Relaxed structures from a DFT study of interstitial C at the coincidence interface of Al3Sc(111) with Ta-terminated WC-type TaN(0001)

They can include metastable forms and reference structures, such as a clean host or a free molecule. Learned potentials proposed many of the starting structures, and made any amorphous part.

A slab (Al54CN36Sc18Ta48), relaxed in r2SCAN with the first 36 atoms held:
157
Lattice="8.6688 5.0049 0 -8.6688 5.0049 0 0 0 36.1" pbc="T T F"
N -0.005 0.007 13.74
N -4.333 2.506 13.737
N -1.443 2.498 13.74
N 1.446 2.506 13.737
N -5.771 5.012 13.74
N -2.895 5.012 13.74
N 0.008 5.012 13.74
N 2.885 5.012 13.74
N 5.788 5.012 13.74
N -4.333 7.503 13.74
N -1.443 7.511 13.737
N 1.446 7.503 13.74
Ta -1.443 0.837 15.244
Ta 1.446 0.835 15.197
Ta -5.78 3.341 15.197
Ta -2.886 3.341 15.197
Ta -0.001 3.341 15.197
Ta 2.894 3.341 15.197
Ta 5.779 3.341 15.197
Ta -4.333 5.842 15.244
Ta -1.443 5.84 15.197
Ta 1.447 5.842 15.244
Ta 4.336 5.84 15.197
Ta 0.004 8.346 15.197
Al -1.443 2.571 17.52
Al 4.336 2.571 17.52
Al -8.611 4.976 17.52
Al -5.834 4.976 17.52
Al -2.831 4.976 17.52
Al -0.055 4.976 17.52
Al 2.948 4.976 17.52
Al 5.724 4.976 17.52
Al 1.446 7.576 17.52
Sc -4.333 2.506 17.713
Sc 1.446 2.506 17.713
Sc -1.443 7.511 17.713
C 0.004 1.667 5.322
Ta -5.781 3.34 6.508
Ta 5.783 3.34 6.508
Ta -2.933 3.366 6.502
Ta 0 3.381 6.451
Ta 2.936 3.366 6.502
Ta -7.185 5.823 6.452
Ta -4.333 5.846 6.508
Ta -1.445 5.841 6.508
Ta 1.447 5.84 6.508
Ta 4.336 5.846 6.508
Ta 7.189 5.824 6.452
Ta 0.001 8.293 6.502
N -1.448 2.509 7.95
N 1.451 2.509 7.95
N -8.668 5.003 7.95
N -4.34 2.511 7.974
N 4.343 2.511 7.974
N -5.759 4.997 7.978
N -2.896 5.012 7.974
N 0.002 5.029 7.976
N 2.899 5.012 7.974
N 5.762 4.998 7.977
N -1.442 7.502 7.973
N 1.445 7.502 7.974
Ta -1.443 0.838 9.386
Ta 1.446 0.838 9.386
Ta -5.78 3.34 9.404
Ta -2.885 3.338 9.397
Ta 0.001 3.339 9.385
Ta 2.888 3.338 9.397
Ta 5.783 3.34 9.404
Ta -4.334 5.845 9.404
Ta -1.445 5.84 9.404
Ta 1.448 5.84 9.404
Ta 4.337 5.845 9.404
Ta 0.002 8.348 9.397
N 0 0.007 10.844
N -1.441 2.503 10.844
N 1.444 2.505 10.844
N 0.002 5.006 10.85
N 5.784 5.01 10.85
N -4.333 2.507 10.852
N 4.336 2.506 10.853
N -5.779 5.01 10.85
N -2.89 5.008 10.853
N 2.891 5.008 10.853
N -1.442 7.51 10.852
N 1.445 7.509 10.853
Ta -1.443 0.838 12.304
Ta 1.446 0.838 12.298
Ta -5.778 3.34 12.304
Ta -2.888 3.34 12.302
Ta 0.002 3.339 12.299
Ta 2.89 3.34 12.302
Ta 5.781 3.34 12.304
Ta -4.334 5.843 12.31
Ta -1.443 5.842 12.304
Ta 1.446 5.842 12.31
Ta 4.337 5.843 12.304
Ta 0.001 8.345 12.302
Sc -1.444 0.837 19.963
Al -5.795 3.351 20.003
Al -2.871 3.352 20.003
Al -0.016 3.351 20.003
Al 2.908 3.352 20.003
Al 5.763 3.35 20.003
Al -7.223 5.819 20.001
Sc -4.333 5.842 19.963
Al -1.444 5.819 20.001
Sc 1.446 5.842 19.963
Al 4.335 5.819 20.001
Al 0.019 8.357 20.003
Al -2.887 1.672 22.372
Al -0.005 1.672 22.372
Al 2.892 1.672 22.372
Sc -7.225 4.176 22.351
Al -4.335 4.181 22.371
Sc -1.445 4.176 22.351
Al 1.444 4.181 22.371
Sc 4.334 4.176 22.351
Al 7.224 4.181 22.371
Al -2.894 6.676 22.372
Al 0.002 6.677 22.372
Al 2.885 6.676 22.372
Al -0.001 0.007 24.732
Sc -4.337 2.511 24.743
Al -1.447 2.511 24.733
Sc 1.442 2.511 24.743
Al 4.332 2.512 24.733
Al -5.782 5.012 24.732
Al -2.89 5.012 24.732
Al -0.003 5.012 24.732
Al 2.889 5.012 24.732
Al 5.776 5.012 24.732
Sc -1.447 7.516 24.743
Al 1.442 7.516 24.733
Sc -1.45 0.846 27.071
Al 1.44 0.877 27.135
Al -5.759 3.333 27.137
Al -2.92 3.332 27.138
Al 0.02 3.333 27.137
Al 2.859 3.332 27.138
Sc -4.339 5.851 27.07
Al -1.449 5.882 27.135
Sc 1.44 5.851 27.071
Al 4.33 5.882 27.135
Al -2.869 8.338 27.137
Al -0.03 8.337 27.138
Sc -7.231 4.188 29.42
Sc -1.452 4.188 29.421
Sc 4.328 4.187 29.42
Al -2.922 1.699 29.589
Al 0.019 1.7 29.593
Al 2.857 1.699 29.589
Al -4.341 4.158 29.592
Al 1.438 4.158 29.591
Al -2.87 6.704 29.593
Al -0.032 6.704 29.589
Al 2.909 6.705 29.594
Al -1.451 9.162 29.592

A slab (Al54CN36Sc18Ta48), relaxed in r2SCAN with the first 36 atoms held:
157
Lattice="8.6688 5.0049 0 -8.6688 5.0049 0 0 0 36.1" pbc="T T F"
N -0.005 0.007 13.74
N -4.333 2.506 13.737
N -1.443 2.498 13.74
N 1.446 2.506 13.737
N -5.771 5.012 13.74
N -2.895 5.012 13.74
N 0.008 5.012 13.74
N 2.885 5.012 13.74
N 5.788 5.012 13.74
N -4.333 7.503 13.74
N -1.443 7.511 13.737
N 1.446 7.503 13.74
Ta -1.443 0.837 15.244
Ta 1.446 0.835 15.197
Ta -5.78 3.341 15.197
Ta -2.886 3.341 15.197
Ta -0.001 3.341 15.197
Ta 2.894 3.341 15.197
Ta 5.779 3.341 15.197
Ta -4.333 5.842 15.244
Ta -1.443 5.84 15.197
Ta 1.447 5.842 15.244
Ta 4.336 5.84 15.197
Ta 0.004 8.346 15.197
Al -1.443 2.571 17.52
Al 4.336 2.571 17.52
Al -8.611 4.976 17.52
Al -5.834 4.976 17.52
Al -2.831 4.976 17.52
Al -0.055 4.976 17.52
Al 2.948 4.976 17.52
Al 5.724 4.976 17.52
Al 1.446 7.576 17.52
Sc -4.333 2.506 17.713
Sc 1.446 2.506 17.713
Sc -1.443 7.511 17.713
Ta -1.444 0.838 6.499
Ta 1.446 0.838 6.499
Ta -5.778 3.34 6.499
Ta -2.888 3.34 6.499
Ta 0.001 3.34 6.499
Ta 2.891 3.34 6.499
Ta 5.78 3.34 6.499
Ta -4.333 5.843 6.499
Ta -1.444 5.843 6.499
Ta 1.446 5.843 6.499
Ta 4.336 5.843 6.499
Ta 0.001 8.345 6.499
N 0.001 0.004 7.973
N -4.333 2.506 7.973
N -1.443 2.506 7.973
N 1.446 2.506 7.973
N 4.336 2.506 7.973
N -5.778 5.009 7.973
N -2.888 5.009 7.973
N 0.001 5.009 7.973
N 2.891 5.009 7.973
N 5.781 5.009 7.973
N -1.443 7.511 7.973
N 1.446 7.511 7.973
Ta -1.443 0.838 9.397
Ta 1.446 0.838 9.396
Ta -5.778 3.34 9.396
Ta -2.888 3.34 9.396
Ta 0.001 3.34 9.396
Ta 2.891 3.34 9.396
Ta 5.781 3.34 9.396
Ta -4.333 5.843 9.396
Ta -1.443 5.843 9.396
Ta 1.446 5.843 9.397
Ta 4.336 5.843 9.396
Ta 0.001 8.345 9.396
N 0.001 0.004 10.851
N -4.333 2.506 10.851
N -1.443 2.505 10.851
N 1.446 2.506 10.851
N 4.336 2.505 10.851
N -5.777 5.009 10.851
N -2.889 5.009 10.851
N 0.002 5.009 10.851
N 2.89 5.009 10.851
N 5.782 5.009 10.851
N -1.443 7.511 10.851
N 1.446 7.51 10.851
Ta -1.443 0.838 12.307
Ta 1.446 0.838 12.302
Ta -5.778 3.34 12.302
Ta -2.888 3.34 12.302
Ta 0.001 3.34 12.302
Ta 2.891 3.34 12.302
Ta 5.781 3.34 12.302
Ta -4.333 5.843 12.307
Ta -1.444 5.843 12.302
Ta 1.446 5.843 12.307
Ta 4.336 5.843 12.301
Ta 0.001 8.345 12.301
Sc -1.443 0.839 19.957
Al -5.797 3.352 20.002
Al -2.871 3.353 20.001
Al -0.016 3.352 20.002
Al 2.91 3.353 20.001
Al 5.762 3.352 20.002
Al -7.223 5.821 20.001
Sc -4.333 5.844 19.973
Al -1.445 5.821 20.001
Sc 1.446 5.844 19.956
Al 4.335 5.822 20.002
Al 0.018 8.358 20.001
Sc -7.224 4.179 22.35
Al -2.889 1.676 22.365
Al -0.002 1.674 22.364
Al -4.335 4.187 22.378
Sc -1.446 4.178 22.351
Al 1.446 4.179 22.363
Sc 4.334 4.175 22.351
Al 7.222 4.179 22.364
Al -5.771 6.675 22.379
Al -2.899 6.674 22.38
Al 0 6.679 22.365
Al 2.887 6.682 22.365
Al 0.001 0.009 24.724
Sc -4.337 2.506 24.74
Al -1.448 2.515 24.724
Sc 1.437 2.516 24.737
Al -5.77 5.024 24.747
Al -2.904 5.023 24.747
Al -0.005 5.013 24.725
Al 2.892 5.012 24.725
Al 5.774 5.012 24.724
Al -4.337 7.504 24.747
Sc -1.443 7.521 24.738
Al 1.442 7.522 24.726
Sc -1.448 0.849 27.048
Al 1.424 0.862 27.117
Al -2.898 3.328 27.115
Al 0.025 3.331 27.14
Al 2.864 3.357 27.121
Al 5.796 3.359 27.119
Al -1.431 5.868 27.117
Sc 1.441 5.852 27.05
Al 4.331 5.894 27.147
Al -0.034 8.335 27.142
Al 2.89 8.333 27.117
Sc -4.337 5.85 27.235
Sc -7.211 4.198 29.423
Sc -1.469 4.199 29.422
Sc 4.328 4.165 29.426
Al 2.643 1.821 29.508
Al -4.339 3.898 29.502
Al -2.647 6.831 29.507
Al -0.04 1.7 29.615
Al 1.406 4.21 29.618
Al 7.255 4.212 29.617
Al 2.882 6.643 29.622
Al 5.777 6.646 29.615
Al 0.032 6.706 29.61
C -4.334 5.85 29.694

A slab (Al54CN36Sc18Ta48), relaxed in r2SCAN with the first 36 atoms held:
157
Lattice="8.6688 5.0049 0 -8.6688 5.0049 0 0 0 36.1" pbc="T T F"
N -0.005 0.007 13.74
N -4.333 2.506 13.737
N -1.443 2.498 13.74
N 1.446 2.506 13.737
N -5.771 5.012 13.74
N -2.895 5.012 13.74
N 0.008 5.012 13.74
N 2.885 5.012 13.74
N 5.788 5.012 13.74
N -4.333 7.503 13.74
N -1.443 7.511 13.737
N 1.446 7.503 13.74
Ta -1.443 0.837 15.244
Ta 1.446 0.835 15.197
Ta -5.78 3.341 15.197
Ta -2.886 3.341 15.197
Ta -0.001 3.341 15.197
Ta 2.894 3.341 15.197
Ta 5.779 3.341 15.197
Ta -4.333 5.842 15.244
Ta -1.443 5.84 15.197
Ta 1.447 5.842 15.244
Ta 4.336 5.84 15.197
Ta 0.004 8.346 15.197
Al -1.443 2.571 17.52
Al 4.336 2.571 17.52
Al -8.611 4.976 17.52
Al -5.834 4.976 17.52
Al -2.831 4.976 17.52
Al -0.055 4.976 17.52
Al 2.948 4.976 17.52
Al 5.724 4.976 17.52
Al 1.446 7.576 17.52
Sc -4.333 2.506 17.713
Sc 1.446 2.506 17.713
Sc -1.443 7.511 17.713
N -2.887 6.403 5.423
Ta 5.777 3.368 6.43
Ta -4.452 5.885 6.439
Ta -1.45 0.843 6.512
Ta 1.416 0.864 6.513
Ta -2.89 3.303 6.501
Ta -5.772 3.352 6.51
Ta -0.015 3.358 6.512
Ta 2.84 3.374 6.499
Ta 4.342 5.845 6.512
Ta -1.337 5.892 6.459
Ta 1.466 5.871 6.512
Ta 0.049 8.379 6.51
C 4.325 2.517 7.915
N 0 0.01 7.986
N -4.329 2.503 7.976
N -1.448 2.503 7.976
N 1.421 2.512 7.981
N -5.805 4.979 7.992
N -2.88 4.99 7.953
N 0.022 4.988 7.999
N 2.884 5.028 7.98
N 5.787 5.018 7.955
N -1.415 7.515 7.955
N 1.456 7.517 7.985
Ta -1.444 0.837 9.403
Ta 1.445 0.837 9.405
Ta -5.777 3.338 9.406
Ta -2.888 3.347 9.393
Ta -0.001 3.339 9.407
Ta 2.891 3.34 9.387
Ta 5.781 3.339 9.368
Ta -4.333 5.842 9.367
Ta -1.444 5.841 9.383
Ta 1.447 5.842 9.407
Ta 4.336 5.841 9.401
Ta 0.002 8.345 9.402
N 4.339 2.505 10.846
N -2.885 5.012 10.846
N -1.445 7.507 10.849
N -0.001 0.004 10.857
N -4.332 2.507 10.856
N -1.445 2.505 10.857
N 1.444 2.503 10.86
N -5.779 5.01 10.856
N 0.002 5.009 10.855
N 2.893 5.012 10.858
N 5.78 5.009 10.853
N 1.446 7.511 10.859
Ta -1.445 0.837 12.309
Ta 1.446 0.838 12.303
Ta -5.778 3.341 12.304
Ta -2.888 3.341 12.3
Ta 0.002 3.34 12.304
Ta 2.892 3.339 12.299
Ta 5.78 3.339 12.294
Ta -4.332 5.844 12.299
Ta -1.444 5.843 12.297
Ta 1.447 5.842 12.31
Ta 4.337 5.843 12.302
Ta 0 8.344 12.302
Sc -1.443 0.838 19.963
Al -5.795 3.351 20.003
Al -2.871 3.352 20.002
Al -0.016 3.351 20.003
Al 2.908 3.352 20.002
Al 5.763 3.351 20.003
Al -7.223 5.82 20
Sc -4.333 5.842 19.963
Al -1.444 5.82 20
Sc 1.446 5.842 19.963
Al 4.335 5.82 20
Al 0.018 8.357 20.002
Al -2.887 1.672 22.372
Al -0.004 1.672 22.372
Al 2.892 1.672 22.372
Sc -7.225 4.176 22.351
Al -4.335 4.181 22.371
Sc -1.445 4.176 22.351
Al 1.444 4.181 22.371
Sc 4.334 4.176 22.351
Al 7.224 4.181 22.371
Al -2.894 6.677 22.372
Al 0.002 6.677 22.372
Al 2.885 6.677 22.372
Al -0.001 0.008 24.732
Sc -4.337 2.512 24.743
Al -1.447 2.512 24.733
Sc 1.442 2.512 24.743
Al 4.332 2.512 24.733
Al -5.782 5.013 24.732
Al -2.89 5.013 24.732
Al -0.003 5.013 24.732
Al 2.889 5.013 24.732
Al 5.777 5.013 24.732
Sc -1.448 7.517 24.743
Al 1.442 7.517 24.733
Sc -1.45 0.847 27.07
Al 1.44 0.878 27.134
Al -5.759 3.334 27.137
Al -2.92 3.333 27.137
Al 0.02 3.334 27.137
Al 2.859 3.333 27.137
Sc -4.34 5.851 27.07
Al -1.449 5.883 27.134
Sc 1.44 5.851 27.07
Al 4.33 5.883 27.134
Al -2.87 8.339 27.137
Al -0.03 8.338 27.137
Sc -7.231 4.188 29.419
Sc -1.452 4.188 29.419
Sc 4.328 4.188 29.419
Al -2.922 1.7 29.588
Al 0.019 1.7 29.593
Al 2.857 1.7 29.588
Al -4.341 4.158 29.591
Al 1.438 4.158 29.591
Al -2.871 6.705 29.593
Al -0.033 6.705 29.588
Al 2.909 6.705 29.593
Al -1.451 9.163 29.591

A slab (Al54CN36Sc18Ta48), relaxed in r2SCAN with the first 36 atoms held:
157
Lattice="8.6688 5.0049 0 -8.6688 5.0049 0 0 0 36.1" pbc="T T F"
N -0.005 0.007 13.74
N -4.333 2.506 13.737
N -1.443 2.498 13.74
N 1.446 2.506 13.737
N -5.771 5.012 13.74
N -2.895 5.012 13.74
N 0.008 5.012 13.74
N 2.885 5.012 13.74
N 5.788 5.012 13.74
N -4.333 7.503 13.74
N -1.443 7.511 13.737
N 1.446 7.503 13.74
Ta -1.443 0.837 15.244
Ta 1.446 0.835 15.197
Ta -5.78 3.341 15.197
Ta -2.886 3.341 15.197
Ta -0.001 3.341 15.197
Ta 2.894 3.341 15.197
Ta 5.779 3.341 15.197
Ta -4.333 5.842 15.244
Ta -1.443 5.84 15.197
Ta 1.447 5.842 15.244
Ta 4.336 5.84 15.197
Ta 0.004 8.346 15.197
Al -1.443 2.571 17.52
Al 4.336 2.571 17.52
Al -8.611 4.976 17.52
Al -5.834 4.976 17.52
Al -2.831 4.976 17.52
Al -0.055 4.976 17.52
Al 2.948 4.976 17.52
Al 5.724 4.976 17.52
Al 1.446 7.576 17.52
Sc -4.333 2.506 17.713
Sc 1.446 2.506 17.713
Sc -1.443 7.511 17.713
Ta -1.444 0.838 6.499
Ta 1.446 0.838 6.499
Ta -5.778 3.34 6.499
Ta -2.888 3.34 6.499
Ta 0.001 3.34 6.499
Ta 2.891 3.34 6.499
Ta 5.78 3.34 6.499
Ta -4.333 5.843 6.499
Ta -1.444 5.843 6.499
Ta 1.446 5.843 6.499
Ta 4.336 5.843 6.499
Ta 0.001 8.345 6.499
N 0.001 0.004 7.973
N -4.333 2.506 7.973
N -1.443 2.506 7.973
N 1.446 2.506 7.973
N 4.336 2.506 7.973
N -5.778 5.009 7.973
N -2.888 5.009 7.973
N 0.001 5.009 7.973
N 2.891 5.009 7.973
N 5.781 5.009 7.973
N -1.443 7.511 7.973
N 1.446 7.511 7.973
Ta -1.443 0.838 9.396
Ta 1.446 0.838 9.396
Ta -5.778 3.34 9.396
Ta -2.888 3.34 9.396
Ta 0.001 3.34 9.396
Ta 2.891 3.34 9.396
Ta 5.781 3.34 9.396
Ta -4.333 5.843 9.397
Ta -1.443 5.843 9.396
Ta 1.446 5.843 9.397
Ta 4.336 5.843 9.396
Ta 0.001 8.345 9.396
N 0 0.004 10.852
N -4.333 2.506 10.851
N -1.443 2.505 10.851
N 1.446 2.506 10.851
N 4.336 2.505 10.851
N -5.777 5.009 10.851
N -2.889 5.009 10.852
N 0.002 5.009 10.851
N 2.89 5.009 10.852
N 5.782 5.009 10.851
N -1.443 7.511 10.851
N 1.446 7.51 10.851
Ta -1.443 0.838 12.307
Ta 1.446 0.838 12.302
Ta -5.778 3.34 12.302
Ta -2.888 3.34 12.302
Ta 0.002 3.34 12.302
Ta 2.891 3.34 12.302
Ta 5.781 3.34 12.302
Ta -4.333 5.843 12.307
Ta -1.444 5.843 12.301
Ta 1.446 5.843 12.307
Ta 4.336 5.843 12.301
Ta 0.001 8.345 12.301
Sc -1.442 0.839 19.962
Al -5.795 3.352 20.002
Al -2.869 3.352 20.002
Al -0.012 3.351 20.005
Al 2.909 3.353 20.002
Al 5.764 3.354 20.003
Al -7.222 5.821 20.001
Sc -4.332 5.843 19.963
Al -1.441 5.821 20.001
Sc 1.447 5.844 19.962
Al 4.337 5.823 20.003
Al 0.019 8.358 20.002
Sc -1.437 4.171 22.347
Sc 4.333 4.186 22.349
Al -2.883 1.672 22.376
Al 0.003 1.67 22.377
Al 2.892 1.679 22.369
Sc -7.224 4.177 22.352
Al -4.33 4.176 22.367
Al 1.447 4.184 22.374
Al 7.222 4.185 22.372
Al -2.891 6.68 22.366
Al 0.005 6.675 22.374
Al 2.887 6.684 22.377
Al -1.432 2.498 24.74
Al 4.335 2.532 24.698
Al -5.777 5.013 24.702
Al -2.872 5.004 24.696
Al 0.006 5.012 24.736
Al 2.883 5.033 24.738
Al 5.782 5.02 24.736
Sc -1.452 7.513 24.745
Al 1.432 7.532 24.74
Al 0.005 10.001 24.739
Sc -4.336 2.526 24.768
Sc 1.458 2.504 24.768
Sc -4.294 5.874 27.005
Sc -1.433 0.827 27.087
Al -2.875 3.312 27.117
Al 2.864 3.377 27.114
Al -1.436 5.873 27.135
Sc 1.435 5.871 27.088
Al -2.867 8.35 27.137
Al -0.057 8.319 27.149
Al 1.438 0.843 27.166
Al -5.788 3.343 27.169
Al 0.044 3.322 27.182
Al 4.334 5.906 27.178
C -5.797 5.008 28.367
Sc 4.288 4.147 29.419
Sc -1.502 4.168 29.422
Al 2.862 1.698 29.548
Al -4.332 4.159 29.552
Al 1.388 4.159 29.602
Al -0.124 6.648 29.598
Al -2.92 6.673 29.617
Al 5.724 6.652 29.597
Al -1.543 9.111 29.604
Sc 1.337 9.129 29.553
Al -0.045 1.71 29.681
Al 2.894 6.632 29.684
